Relaxed structures from a DFT study of Sc on Al's site in CuAl2 (I4/mcm)

They can include metastable forms and reference structures, such as a clean host or a free molecule. Learned potentials proposed many of the starting structures, and made any amorphous part.

A periodic cell (Al63Cu32Sc), relaxed in PBEsol:
96
Lattice="11.999 0 0 0 11.999 0 0 0 9.6361" pbc="T T T"
Cu 0.021 0.008 1.213
Cu 3.048 2.971 1.208
Cu 9.007 3.022 1.213
Cu 5.987 5.996 1.201
Cu 11.97 6.048 1.208
Cu 2.996 8.986 1.201
Cu 8.991 9.024 1.205
Cu 6.024 11.991 1.205
Al 3.988 0.959 2.408
Al 0.986 2.066 2.45
Al 6.963 2.054 2.422
Al 5.073 3.951 2.409
Al 11.065 3.986 2.45
Al 2.033 5.033 2.36
Al 8.052 5.059 2.401
Al 3.934 6.934 2.406
Al 9.958 6.988 2.409
Al 0.951 8.073 2.41
Al 6.947 8.058 2.398
Al 5.058 9.947 2.398
Al 11.053 9.964 2.423
Al 8.026 11.026 2.428
Al 2.058 11.052 2.4
Al 9.902 0.903 2.513
Cu 0.017 0.03 3.612
Cu 5.996 0.001 3.613
Cu 3.039 3.013 3.613
Cu 9.028 3.017 3.612
Cu 0.013 6.039 3.613
Cu 6.012 6.008 3.612
Cu 3.008 9.012 3.612
Cu 9 8.996 3.613
Al 2.076 0.97 4.815
Al 8.046 0.965 4.815
Al 5.083 2.06 4.815
Al 11.093 2.094 4.815
Al 1.011 4.011 4.815
Al 6.975 3.961 4.815
Al 3.961 5.063 4.815
Al 9.969 5.076 4.814
Al 8.066 6.945 4.814
Al 2.062 6.962 4.815
Al 5.054 8.055 4.814
Al 11.059 8.084 4.814
Al 0.961 9.975 4.814
Al 6.964 9.964 4.814
Al 9.965 11.046 4.814
Al 3.945 11.066 4.815
Cu 0.017 0.03 6.018
Cu 5.996 0 6.017
Cu 3.038 3.013 6.016
Cu 9.029 3.017 6.018
Cu 0.013 6.039 6.016
Cu 6.012 6.009 6.017
Cu 3.008 9.012 6.017
Cu 9 8.996 6.016
Al 9.901 0.903 7.116
Al 3.988 0.959 7.22
Al 0.987 2.065 7.18
Al 6.963 2.055 7.206
Al 5.073 3.951 7.219
Al 11.064 3.987 7.18
Al 8.052 5.059 7.229
Al 3.934 6.934 7.223
Al 9.958 6.988 7.221
Al 0.951 8.073 7.219
Al 6.947 8.058 7.232
Al 5.058 9.947 7.232
Al 11.053 9.964 7.207
Al 8.025 11.025 7.202
Al 2.058 11.052 7.228
Al 2.033 5.033 7.269
Cu 0.022 0.008 8.417
Cu 3.048 2.971 8.421
Cu 9.006 3.021 8.417
Cu 5.986 5.996 8.429
Cu 11.97 6.048 8.421
Cu 2.996 8.987 8.429
Cu 8.991 9.024 8.424
Cu 6.023 11.992 8.424
Al 2.1 0.933 9.633
Al 8.005 0.963 9.632
Al 10.659 1.66 9.633
Al 5.082 2.041 9.633
Sc 0.678 3.679 9.632
Al 6.965 3.965 9.633
Al 3.922 5.018 9.632
Al 9.931 5.1 9.632
Al 2.018 6.922 9.632
Al 8.029 6.978 9.632
Al 5.036 8.036 9.632
Al 11.04 8.082 9.633
Al 6.939 9.939 9.632
Al 0.964 9.966 9.632
Al 3.977 11.03 9.633
Al 9.962 11.005 9.632
